Relaxed crystal structures

RbZnP3O9 (R32), relaxed in r2SCAN:
{"group": "R32", "cell": {"a": 10.273, "c": 7.351}, "sites": [["Rb", "3a", 0, 0, 0], ["Zn", "3b", 0, 0, 0.5], ["P", "9d", 0.4298, 0, 0], ["O", "9e", 0.3421, 0, 0.5], ["O", "18f", 0.0921, 0.9033, 0.3342]]}

RbZnP3O9 (R3), relaxed in r2SCAN:
{"group": "R3", "cell": {"a": 10.256, "c": 7.144}, "sites": [["Rb", "3a", 0, 0, 0.995], ["Zn", "3a", 0, 0, 0.4902], ["P", "9b", 0.4344, 0.0084, 0.0179], ["O", "9b", 0.3788, 0.021, 0.2239], ["O", "9b", 0.5858, 0.1433, -0.0065], ["O", "9b", 0.4128, 0.8556, 0.9865]]}

RbP3O8 (C2), relaxed in r2SCAN:
{"group": "C2", "cell": {"a": 13.23, "b": 4.636, "c": 8.121, "beta": 114.9}, "sites": [["Rb", "2a", 0, 0, 0], ["P", "2b", 0, 0.8443, 0.5], ["P", "4c", 0.1711, 0.5649, 0.4276], ["O", "4c", 0.0211, 0.9885, 0.6724], ["O", "4c", 0.1021, 0.6086, 0.5403], ["O", "4c", 0.1172, 0.471, 0.2394], ["O", "4c", 0.2332, 0.8637, 0.4373]]}

RbP3O8 (P1), relaxed in r2SCAN:
{"group": "P1", "cell": {"a": 4.757, "b": 7.244, "c": 7.954, "alpha": 65.49, "beta": 73.33, "gamma": 100.15}, "sites": [["Rb", "1a", 0.183, 0.2935, 0.3114], ["P", "1a", 0.3501, 0.0649, 0.7956], ["P", "1a", 0.803, 0.159, 0.9616], ["P", "1a", 0.9052, 0.788, 0.2079], ["O", "1a", 0.1044, 0.1893, 0.7808], ["O", "1a", 0.1664, 0.8382, -0.014], ["O", "1a", 0.6805, 0.9104, 0.11], ["O", "1a", 0.5678, 0.1977, 0.8566], ["O", "1a", 0.5116, 0.0667, 0.6098], ["O", "1a", 0.8568, 0.3073, 0.0371], ["O", "1a", 0.0596, 0.9178, 0.2776], ["O", "1a", 0.7361, 0.5554, 0.3204]]}

RbP3O8 (P1), relaxed in r2SCAN:
{"group": "P1", "cell": {"a": 4.799, "b": 5.841, "c": 7.871, "alpha": 82.14, "beta": 85.14, "gamma": 95.29}, "sites": [["Rb", "1a", 0.5045, 0.3001, 0.4219], ["P", "1a", 0.2584, 0.9422, 0.9114], ["P", "1a", 0.7223, 0.6655, 1.0138], ["P", "1a", 0.0179, 0.8587, 0.2676], ["O", "1a", -0.0318, -0.193, 0.8786], ["O", "1a", 0.2095, 1.0097, 0.0956], ["O", "1a", 0.7285, 0.8043, 0.1718], ["O", "1a", 0.364, 0.1287, 0.774], ["O", "1a", 0.4492, 0.7313, 0.929], ["O", "1a", 0.7348, 0.4165, 0.0467], ["O", "1a", -0.0395, 0.0243, 0.3869], ["O", "1a", 1.1334, 0.6361, 0.3135]]}

RbP3O8 (P1), relaxed in r2SCAN:
{"group": "P1", "cell": {"a": 4.828, "b": 5.902, "c": 8.13, "alpha": 82.52, "beta": 76.23, "gamma": 93.01}, "sites": [["Rb", "1a", 0.5045, 0.3001, 0.4219], ["P", "1a", 0.3913, 0.9572, 0.9139], ["P", "1a", 0.8411, -0.3125, 1.0186], ["P", "1a", 0.0749, 0.8682, 0.2695], ["O", "1a", 0.4164, 0.1433, 0.7747], ["O", "1a", 0.3034, 1.0178, 0.0993], ["O", "1a", 0.8118, 0.8229, 0.1754], ["O", "1a", 0.6795, 0.8353, 0.8986], ["O", "1a", 0.1662, 0.7469, 0.9136], ["O", "1a", 0.7542, 0.4438, 1.0527], ["O", "1a", -0.0143, 0.03, 0.3905], ["O", "1a", 1.1838, 0.645, 0.3108]]}

RbP3O8 (P1), relaxed in r2SCAN:
{"group": "P1", "cell": {"a": 4.919, "b": 6.696, "c": 7.759, "alpha": 80.02, "beta": 74.71, "gamma": 68.98}, "sites": [["Rb", "1a", 0.787, 0.43, 0.392], ["P", "1a", 0.1167, 0.1067, -0.0186], ["P", "1a", 0.7601, -0.1411, -0.0709], ["P", "1a", 0.18, 0.4929, 0.7481], ["O", "1a", 0.4548, 0.0089, 0.8769], ["O", "1a", 0.9482, 0.02, 0.8777], ["O", "1a", 0.032, 0.3483, 0.9157], ["O", "1a", -0.1073, 0.7156, 0.7693], ["O", "1a", 0.7393, 0.7567, 0.1109], ["O", "1a", 0.0553, 0.0631, 0.1754], ["O", "1a", 0.4327, 0.5237, 0.7943], ["O", "1a", 0.2035, 0.4142, 0.5769]]}

RbZnP3O9 (R3), relaxed in r2SCAN:
{"group": "R3", "cell": {"a": 7.248, "c": 14.72}, "sites": [["Rb", "3a", 0, 0, 0.528], ["Zn", "3a", 0, 0, 0.1902], ["P", "9b", 0.1811, 0.9293, -0.0011], ["O", "9b", 0.1843, 0.9225, 0.1001], ["O", "9b", 0.329, 0.8873, 0.9458], ["O", "9b", 0.8394, 0.0615, 0.9651]]}

KZnP3O9 (R3), relaxed in r2SCAN:
{"group": "R3", "cell": {"a": 7.083, "c": 14.821}, "sites": [["K", "3a", 0, 0, 0.777], ["Zn", "3a", 0, 0, 0.1932], ["P", "9b", 0.1953, 0.9408, 0.0001], ["O", "9b", 0.2084, 0.9507, 0.1006], ["O", "9b", 0.3495, 0.9028, 0.9475], ["O", "9b", 0.8274, 0.0501, 0.9655]]}
